Relaxed surfaces of Ga8Ge2O15 (C2/m)

Miller indices refer to the conventional cell with roughly a = 12.3 Å, b = 15.4 Å, c = 5.8 Å, beta = 103.8°. A slab's termination, or an adsorbate's site, needn't be the most stable one. Unless it was free, the lattice is the bulk crystal's, which may come from another functional.

A (22-1) slab (48 Ga, 12 Ge and 90 O atoms), relaxed in r2SCAN with the first 52 atoms held:
150
Lattice="9.7581 0 0 -3.9329 13.6329 0 0 0 25.9749" pbc="T T F"
O 1.602 12.187 10.858
O 2.804 1.786 11.044
Ga 3.354 7.968 11.331
Ga 4.629 1.932 11.407
Ga 7.799 4.685 11.369
O 4.651 6.405 11.364
O 1.964 9.333 11.397
O 6.555 10.955 11.395
Ga 5.151 12.304 11.411
O 7.798 0.28 11.463
O -0.125 4.861 11.68
O 6.911 8.083 11.893
O -1.012 12.664 12.111
Ga 1.636 0.641 12.162
O 0.232 1.989 12.178
O 4.822 3.611 12.177
Ga 3.432 4.977 12.243
O 2.135 6.54 12.209
Ga -1.013 8.259 12.204
Ga 2.158 11.012 12.167
O 3.982 11.158 12.53
O 5.184 0.757 12.716
O 6.974 5.328 12.95
Ga 6.99 0.923 13.05
Ge 0.341 3.656 12.996
Ga 5.707 6.954 12.998
O 4.312 8.306 12.991
O -0.823 9.942 12.964
Ga -2.225 11.294 13.039
O -3.519 12.847 13.038
O 2.145 3.882 13.278
O -0.476 7.07 13.542
O 1.324 11.666 13.736
O 2.559 1.018 13.837
O 7.17 2.608 13.81
Ge 1.333 7.303 13.81
Ge 4.462 9.956 13.837
Ga 0.048 13.308 13.781
Ga 5.748 3.951 13.866
O 4.472 5.593 13.911
O 6.272 10.189 14.105
O 3.651 13.377 14.369
Ga 2.738 2.703 14.597
O -0.444 4.412 14.609
Ga 8.021 5.965 14.608
Ga 0.089 10.305 14.649
O 6.618 7.317 14.683
O 1.483 8.953 14.656
O -1.178 11.931 14.697
Ge 5.455 13.603 14.651
O 4.545 2.869 14.931
O 1.814 6.101 15.117
O 3.472 4.851 6.662
Ga 8.74 0.563 6.847
Ga 3.036 6.647 6.76
O -0.403 11.16 7.089
O 5.389 2.139 7.409
O 7.379 7.072 7.354
O 5.003 9.564 7.455
O 0.752 0.455 7.621
O 7.837 3.511 7.648
Ga 4.31 3.652 7.58
Ga 1.205 11.334 7.731
Ga 5.974 8.097 7.767
O -0.129 8.602 8.239
O 1.727 13.018 8.172
Ga 4.407 0.862 8.393
O 3.084 2.426 8.436
Ga -1.292 10.165 8.38
Ga -0.576 4.051 8.583
O 4.82 6.877 8.582
O 2.262 10.127 8.563
Ga -1.192 7.166 8.735
O -2.742 11.354 8.713
Ga 6.727 2.559 8.776
Ga 4.096 10.249 8.84
Ge -2.605 13.057 8.83
O 0.054 5.684 8.912
O 7.912 0.988 8.955
O 5.233 4.119 9.221
O -0.821 13.33 9.211
O 7.173 8.84 9.274
O 0.479 2.782 9.48
Ge 5.465 5.791 9.73
Ga 1.081 8.943 9.673
Ge 2.196 2.961 9.837
O 2.275 7.42 9.793
O 4.215 11.89 9.762
Ga 2.846 13.249 9.754
O 5.484 1.325 9.923
O -0.311 10.429 9.995
O 7.197 5.896 10.085
O 4.621 9.156 10.375
Ga 8.963 1.581 10.475
O 7.711 3.079 10.498
O 2.46 4.574 10.503
Ga 1.087 6.121 10.501
Ga -0.189 12.133 10.545
O -3.349 13.63 10.477
O -0.252 7.588 10.685
Ge 6.331 9.325 10.723
O -0.131 1.639 15.129
O 3.605 10.541 15.205
Ga 6.828 8.945 15.442
O 4.964 0.018 15.452
Ga 8.099 2.96 15.512
O 6.837 4.604 15.511
Ga 3.656 6.134 15.494
Ga 2.365 12.25 15.52
O -1.095 9.118 15.754
O 5.998 12.456 15.833
O 1.875 3.365 16.073
O 3.677 7.844 16.107
Ga 5.264 1.703 16.179
Ga 0.596 4.963 16.273
O 1.184 10.9 16.265
Ga -1.973 12.557 16.281
O -0.774 6.413 16.395
Ga 2.408 9.387 16.363
O 7.05 1.781 16.534
O 2.187 0.661 16.751
O 4.232 5.028 16.864
O 5.98 9.658 16.882
Ga 0.732 1.924 17.148
O -0.537 3.541 17.068
Ge -0.628 8.048 17.139
O 3.462 12.574 17.084
Ga 6.104 5.328 17.168
O 6.218 7.112 17.351
O 1.131 8.174 17.461
O 4.355 2.351 17.644
Ga 3.012 3.769 17.603
Ga 4.62 11.222 17.628
O -1.361 11.442 17.601
Ga 4.741 8.169 17.696
O 1.664 5.26 17.849
O 3.537 9.737 17.831
O 9.278 0.896 18.013
Ge 7.525 0.644 18.133
Ga 2.253 6.919 18.247
Ga 3.171 1.079 18.322
Ga -2.571 10.176 18.281
O 6.882 4.354 18.467
O -1.431 8.737 18.521
Ge 0.325 11.579 18.534
O 1.97 2.497 18.604
Ge 8.423 3.696 18.901
O 0.141 13.306 18.915
O 3.783 7.227 18.996
O 5.865 11.201 18.952

A (021) slab (48 Ga, 12 Ge and 90 O atoms), relaxed in r2SCAN with the first 56 atoms held:
150
Lattice="10.5868 0 0 5.2175 11.1141 0 0 0 27.7438" pbc="T T F"
O 13.442 6.839 11.321
O 14.122 9.74 11.331
Ga 6.826 3.377 11.576
Ga 8.979 7.737 11.562
O 1.682 1.374 11.807
O 2.362 4.275 11.817
Ga 4.111 5.303 11.921
O 5.674 6.468 11.961
O 6.381 9.642 12.099
Ga 7.933 10.823 12.134
O 4.442 0.752 12.259
O 5.116 3.632 12.277
Ga 10.559 1.687 12.491
Ge 13.721 8.367 12.494
O 8.494 6.404 12.742
O 9.158 9.265 12.666
O 7.266 0.364 12.849
Ga 10.912 10.328 12.86
O 7.967 3.601 13.024
Ga 9.522 4.788 13.032
O 12.026 8.71 13.123
O 11.304 5.839 13.241
Ge 4.704 2.271 13.445
Ga 6.802 6.685 13.42
O 10.745 3.226 13.581
O 10.084 0.318 13.672
Ga 12.51 4.272 13.789
O 3.504 5.401 13.768
O 4.219 8.663 13.976
Ga 5.799 9.792 13.954
O 3.008 2.632 14.072
O 7.564 10.838 14.163
Ge 8.388 0.679 14.299
Ga 11.508 7.379 14.324
O 7.005 8.225 14.503
O 6.284 5.354 14.62
Ga 8.788 9.276 14.712
O 10.343 10.463 14.72
O 5.827 2.586 14.895
Ga 7.397 3.736 14.884
O 9.816 7.66 15.002
O 9.152 4.799 15.078
Ge 4.589 5.697 15.25
Ga 2.534 1.263 15.253
O 8.651 2.198 15.485
O 13.194 10.432 15.467
Ga 10.377 3.241 15.61
O 11.929 4.422 15.645
O 12.636 7.596 15.783
Ga 14.199 8.761 15.823
O 0.823 1.576 15.937
O 5.361 9.789 15.927
Ga 9.331 6.327 16.181
Ga 11.484 10.687 16.168
O 4.188 4.324 16.413
O 4.868 7.225 16.423
Ga 4.674 0.964 6.691
O 4.498 9.144 7.017
O 10.698 1.711 7.428
O 2.728 3.841 7.432
Ge 11.228 5.909 7.73
O 4.031 6.387 7.683
Ga 5.428 7.74 7.706
O 2.793 0.816 7.784
Ga 1.729 2.403 7.766
O 5.812 3.631 7.78
O 7.349 9.071 7.876
Ga 4.292 4.516 8.083
O 6.78 6.568 8.168
Ga 13.961 9.798 8.177
O 5.63 0.887 8.434
O 10.026 8.582 8.409
O 9.503 5.879 8.506
Ga 8.386 7.585 8.491
Ga 6.76 2.408 8.665
Ge 7.417 10.588 8.73
O 8.574 2.928 8.836
O 8.453 0.221 9.027
O 12.807 8.527 8.973
Ga 9.935 1.563 9.079
O 12.157 5.863 9.319
Ga 3.286 6.814 9.376
O 5.795 10.821 9.451
O 11.61 2.813 9.584
O 4.963 7.976 9.648
Ga 8.955 4.536 9.659
Ge 11.178 8.819 9.67
O 4.483 5.306 9.964
Ga 4.809 0.816 10.142
O 3.806 2.413 10.081
Ga 6.245 6.321 10.089
O 8.498 10.661 10.199
O 7.757 7.613 10.275
O 7.264 4.732 10.404
O 6.641 1.839 10.578
Ga 5.283 9.508 10.651
O 11.298 10.303 10.692
Ge 2.281 2.74 10.78
Ga 7.909 0.336 10.945
O 10.721 7.578 10.906
O 9.462 1.479 11.046
O 10.081 4.746 11.164
Ga 11.636 5.849 11.175
Ga 6.674 8.215 16.569
O 8.229 9.319 16.58
O 3.631 1.471 16.697
Ga 5.183 2.614 16.798
O 7.588 6.487 16.838
Ge 0.225 0.21 16.964
O 7.012 3.761 17.051
Ga 2.44 4.556 17.093
O 6.451 1.11 17.166
O 11.045 9.332 17.34
O 9.812 3.403 17.545
O 10.553 6.451 17.468
Ga 8.283 2.134 17.602
O 9.287 0.537 17.663
Ga 12.065 7.743 17.654
O 13.826 8.758 17.779
Ge 7.132 5.245 18.074
O 13.346 6.088 18.095
Ga 9.355 9.528 18.085
O 1.483 0.137 18.16
O 1.928 3.243 18.292
Ga 4.437 7.25 18.368
O 6.153 8.201 18.424
Ga 3.158 1.387 18.664
O 4.639 2.729 18.717
O 5.502 5.537 18.771
O 4.518 0.022 18.908
Ge 10.893 3.476 19.014
Ga 6.333 0.542 19.078
O 8.807 8.185 19.238
O 7.462 2.063 19.31
O 8.284 5.483 19.335
Ga 9.924 6.479 19.253
Ga 4.349 4.267 19.567
O 11.53 7.496 19.576
Ga 14.018 9.548 19.661
O 10.961 4.993 19.868
Ga 0.777 0.547 19.978
O 10.3 2.134 19.96
Ga 12.882 6.324 20.038
Ge 7.082 8.155 20.014
O 12.498 10.433 19.964
O 3.692 7.677 20.061
O 2.395 1.239 20.316
O 4.995 10.223 20.312
O 3.225 4.921 20.727
Ga 8.418 1.985 21.053
